Relaxed structures: P63mc MgTe(10-10) on Pnnm RuSb2(010)

4 cells of MgTe(10-10) on 7 of RuSb2(010), with [1-213] along [10-2]; the film is strained by +0.7% and −2.1% in the plane and +0.6% along its normal. The learned potential PET-MAD placed the film on the substrate, for up to three pairs of terminations. DFT then relaxed up to 6 Å on each side of the interface, with the rest of the substrate held and the rest of the film rigid, and the same atoms of each slab alone.

The interface (40 Mg, 49 Ru, 98 Sb and 40 Te atoms), relaxed in r2SCAN+rVV10:
227
Lattice="-6.4025 5.9599 0 -9.6037 -11.9198 0 0 0 56" pbc="T T F"
Sb -11.205 -7.82 7.164
Sb -8.004 -7.82 7.164
Sb -11.205 -1.86 7.164
Sb -8.004 -1.86 7.164
Sb -4.803 -1.86 7.164
Sb -1.602 -1.86 7.164
Sb -4.803 4.1 7.164
Ru -12.804 -6.045 8.303
Ru -9.602 -6.045 8.303
Ru -6.401 -6.045 8.303
Ru -9.602 -0.085 8.303
Ru -6.401 -0.085 8.303
Ru -3.2 -0.085 8.303
Ru -6.401 5.875 8.303
Sb -11.202 -10.043 9.079
Sb -14.403 -4.083 9.079
Sb -11.202 -4.083 9.079
Sb -8 -4.083 9.079
Sb -4.799 -4.083 9.079
Sb -8 1.877 9.079
Sb -4.799 1.877 9.079
Sb -12.807 -7.058 10.606
Sb -9.605 -7.058 10.606
Sb -6.404 -7.058 10.606
Sb -9.605 -1.098 10.606
Sb -6.404 -1.098 10.606
Sb -3.203 -1.098 10.606
Sb -6.404 4.862 10.606
Ru -11.207 -8.95 11.521
Ru -8.006 -8.95 11.521
Ru -11.207 -2.99 11.521
Ru -8.006 -2.99 11.521
Ru -4.805 -2.99 11.521
Ru -8.006 2.97 11.521
Ru -4.805 2.97 11.521
Sb -9.604 -10.835 12.473
Sb -12.805 -4.875 12.473
Sb -9.604 -4.875 12.473
Sb -6.402 -4.875 12.473
Sb -9.604 1.085 12.473
Sb -6.402 1.085 12.473
Sb -3.201 1.085 12.473
Sb -11.204 -7.855 13.925
Sb -8.003 -7.855 13.925
Sb -11.204 -1.895 13.925
Sb -8.003 -1.895 13.925
Sb -4.802 -1.895 13.925
Sb -1.601 -1.895 13.925
Sb -4.802 4.065 13.925
Ru -12.805 -5.96 14.873
Ru -9.604 -5.96 14.873
Ru -6.402 -5.96 14.873
Ru -9.604 0 14.873
Ru -6.402 0 14.873
Ru -3.201 0 14.873
Ru 0 0 14.873
Sb -11.204 -10.025 15.821
Sb -14.405 -4.065 15.821
Sb -11.204 -4.065 15.821
Sb -8.003 -4.065 15.821
Sb -4.802 -4.065 15.821
Sb -8.003 1.895 15.821
Sb -4.802 1.895 15.821
Sb -12.805 -7.045 17.273
Sb -9.604 -7.045 17.273
Sb -6.402 -7.045 17.273
Sb -9.604 -1.085 17.273
Sb -6.402 -1.085 17.273
Sb -3.201 -1.085 17.273
Sb -6.402 4.875 17.273
Ru -11.204 -8.94 18.221
Ru -8.003 -8.94 18.221
Ru -11.204 -2.98 18.221
Ru -8.003 -2.98 18.221
Ru -4.802 -2.98 18.221
Ru -8.003 2.98 18.221
Ru -4.802 2.98 18.221
Sb -9.604 -10.835 19.169
Sb -12.805 -4.875 19.169
Sb -9.604 -4.875 19.169
Sb -6.402 -4.875 19.169
Sb -9.604 1.085 19.169
Sb -6.402 1.085 19.169
Sb -3.201 1.085 19.169
Sb -11.204 -7.855 20.622
Sb -8.003 -7.855 20.622
Sb -11.204 -1.895 20.622
Sb -8.003 -1.895 20.622
Sb -4.802 -1.895 20.622
Sb -1.601 -1.895 20.622
Sb -4.802 4.065 20.622
Ru -12.805 -5.96 21.57
Ru -9.604 -5.96 21.57
Ru -6.402 -5.96 21.57
Ru -9.604 0 21.57
Ru -6.402 0 21.57
Ru -3.201 0 21.57
Ru 0 0 21.57
Sb -11.204 -10.025 22.518
Sb -14.405 -4.065 22.518
Sb -11.204 -4.065 22.518
Sb -8.003 -4.065 22.518
Sb -4.802 -4.065 22.518
Sb -8.003 1.895 22.518
Sb -4.802 1.895 22.518
Sb -12.805 -7.045 23.97
Sb -9.604 -7.045 23.97
Sb -6.402 -7.045 23.97
Sb -9.604 -1.085 23.97
Sb -6.402 -1.085 23.97
Sb -3.201 -1.085 23.97
Sb -6.402 4.875 23.97
Ru -7.993 -8.915 24.943
Ru -11.192 -2.954 24.907
Ru -8.015 -2.97 24.914
Ru -4.823 -2.979 24.896
Ru -4.798 2.983 24.898
Ru -11.193 -8.956 24.962
Ru -8.017 3.019 24.953
Sb -9.54 -10.824 25.823
Sb -6.425 -4.865 25.846
Sb -6.431 1.112 25.83
Sb -3.242 1.089 25.806
Sb -9.601 -4.855 25.899
Sb -12.771 -4.841 25.853
Sb -9.629 1.107 25.875
Sb -4.918 -1.904 27.255
Sb -11.216 -1.791 27.268
Sb -1.625 -1.554 27.313
Sb -4.692 4.042 27.275
Sb -11.153 -7.832 27.391
Sb -7.988 -7.79 27.42
Sb -8.042 -1.9 27.358
Ru -15.626 -5.915 28.081
Ru -12.702 -5.891 28.136
Ru -3.619 0.084 28.085
Ru -6.391 -5.89 28.215
Ru -6.536 0.107 28.153
Ru -9.608 -5.852 28.288
Ru -9.62 0.074 28.278
Sb -11.199 -10.408 28.863
Sb -8.065 2.03 28.901
Sb -11.238 -3.924 29.112
Sb -4.87 -4.028 29.219
Sb -4.917 1.959 29.227
Sb -14.343 -4.086 29.296
Sb -7.965 -4.075 29.312
Mg -5.91 -6.631 30.964
Te -9.514 -1.108 31.02
Te -9.979 -6.234 31.17
Mg -12.555 -5.132 31.513
Mg -4.728 -2.64 31.721
Te -8.331 3.005 31.662
Te -11.147 -10.239 31.75
Mg -4.278 2.221 31.936
Mg -8.909 -3.721 32.268
Mg -9.386 -8.344 32.84
Te -14.051 -7.121 32.842
Te -13.08 -2.762 32.835
Mg -0.749 -0.732 32.843
Te -5.418 -0.146 32.808
Mg -8.154 0.454 32.819
Te -6.294 -4.523 32.911
Te -9.615 -3.67 35.224
Te -10.496 -8.136 35.402
Te -1.744 -0.676 35.429
Mg -4.472 -0.111 35.436
Te -8.952 0.815 35.445
Mg -13.205 -7.525 35.468
Mg -5.277 -4.573 35.454
Mg -12.302 -3.069 35.483
Mg -10.043 -10.524 36.754
Te -6.527 -6.634 36.756
Mg -9.242 -6.054 36.754
Te -13.73 -5.144 36.756
Te -5.727 -2.164 36.756
Mg -8.442 -1.584 36.754
Te -4.927 2.306 36.756
Mg -7.642 2.886 36.754
Te -10.93 -10.363 39.391
Mg -5.641 -6.797 39.392
Te -10.13 -5.893 39.391
Mg -12.844 -5.307 39.392
Mg -4.841 -2.327 39.392
Te -9.329 -1.423 39.391
Mg -4.04 2.143 39.392
Te -8.529 3.047 39.391
Mg -9.643 -8.289 40.721
Te -14.13 -7.379 40.724
Te -6.127 -4.399 40.724
Mg -8.842 -3.819 40.721
Te -13.33 -2.909 40.724
Mg -0.839 -0.839 40.721
Te -5.327 0.071 40.724
Mg -8.042 0.651 40.721
Te -10.53 -8.128 43.358
Mg -13.244 -7.542 43.359
Mg -5.241 -4.562 43.359
Te -9.729 -3.658 43.358
Mg -12.444 -3.072 43.359
Te -1.726 -0.678 43.358
Mg -4.44 -0.092 43.359
Te -8.929 0.812 43.358
Mg -9.999 -10.533 44.626
Mg -9.199 -6.063 44.626
Mg -8.399 -1.593 44.626
Mg -7.598 2.877 44.626
Te -6.487 -6.642 44.73
Te -13.69 -5.152 44.73
Te -5.687 -2.172 44.73
Te -4.887 2.298 44.73
Te -10.87 -10.377 47.283
Te -10.07 -5.907 47.283
Te -9.269 -1.437 47.283
Te -8.469 3.033 47.283
Mg -5.651 -6.788 47.449
Mg -12.853 -5.298 47.449
Mg -4.85 -2.318 47.449
Mg -4.05 2.152 47.449
Mg -9.121 -8.388 48
Mg -8.32 -3.918 48
Mg -7.52 0.552 48
Mg -6.72 5.022 48
Te -13.88 -7.419 48.896
Te -5.877 -4.439 48.896
Te -13.08 -2.949 48.896
Te -5.077 0.031 48.896

The strained slab of P63mc MgTe(10-10) alone (40 Mg and 40 Te atoms), relaxed in r2SCAN+rVV10:
80
Lattice="-6.4025 5.9599 0 -9.6037 -11.9198 0 0 0 30.72" pbc="T T F"
Te -10.686 -10.386 6.52
Te -9.885 -5.917 6.52
Te -9.085 -1.447 6.521
Te -8.284 3.023 6.519
Mg -12.327 -5.396 7.419
Mg -4.324 -2.417 7.418
Mg -11.526 -0.926 7.418
Mg -3.523 2.054 7.419
Mg -9.655 -8.267 7.965
Mg -8.854 -3.797 7.966
Mg -0.851 -0.817 7.965
Mg -8.054 0.672 7.965
Te -14.073 -7.385 8.135
Te -6.071 -4.405 8.136
Te -13.274 -2.915 8.136
Te -5.269 0.064 8.136
Te -10.491 -8.126 10.689
Te -9.691 -3.656 10.689
Te -1.687 -0.676 10.688
Te -8.89 0.814 10.689
Mg -13.201 -7.542 10.792
Mg -5.198 -4.562 10.792
Mg -12.4 -3.072 10.792
Mg -4.397 -0.092 10.792
Mg -10.047 -10.516 12.058
Te -6.532 -6.626 12.06
Mg -9.247 -6.046 12.058
Te -13.735 -5.136 12.06
Te -5.731 -2.156 12.06
Mg -8.446 -1.577 12.058
Te -4.931 2.314 12.06
Mg -7.646 2.893 12.058
Te -10.934 -10.355 14.695
Mg -5.645 -6.79 14.696
Te -10.134 -5.885 14.695
Mg -12.848 -5.3 14.696
Mg -4.845 -2.32 14.696
Te -9.334 -1.415 14.695
Mg -4.045 2.15 14.696
Te -8.533 3.055 14.695
Mg -9.647 -8.281 16.026
Te -14.135 -7.371 16.028
Te -6.132 -4.391 16.028
Mg -8.847 -3.812 16.026
Te -13.334 -2.901 16.028
Mg -0.844 -0.832 16.026
Te -5.331 0.079 16.028
Mg -8.046 0.658 16.026
Te -10.534 -8.12 18.663
Mg -13.248 -7.535 18.664
Mg -5.245 -4.555 18.664
Te -9.734 -3.65 18.663
Mg -12.448 -3.065 18.664
Te -1.731 -0.67 18.663
Mg -4.445 -0.085 18.664
Te -8.933 0.82 18.663
Mg -10.004 -10.525 19.93
Mg -9.203 -6.055 19.93
Mg -8.403 -1.585 19.93
Mg -7.603 2.885 19.93
Te -6.492 -6.634 20.034
Te -13.695 -5.144 20.034
Te -5.692 -2.164 20.034
Te -4.891 2.306 20.034
Te -10.874 -10.369 22.587
Te -10.074 -5.899 22.587
Te -9.274 -1.429 22.587
Te -8.473 3.041 22.587
Mg -5.655 -6.78 22.753
Mg -12.858 -5.29 22.753
Mg -4.855 -2.31 22.753
Mg -4.054 2.159 22.753
Mg -9.125 -8.38 23.304
Mg -8.325 -3.91 23.304
Mg -7.524 0.56 23.304
Mg -6.724 5.03 23.304
Te -13.885 -7.411 24.201
Te -5.882 -4.431 24.201
Te -13.085 -2.941 24.201
Te -5.081 0.039 24.201
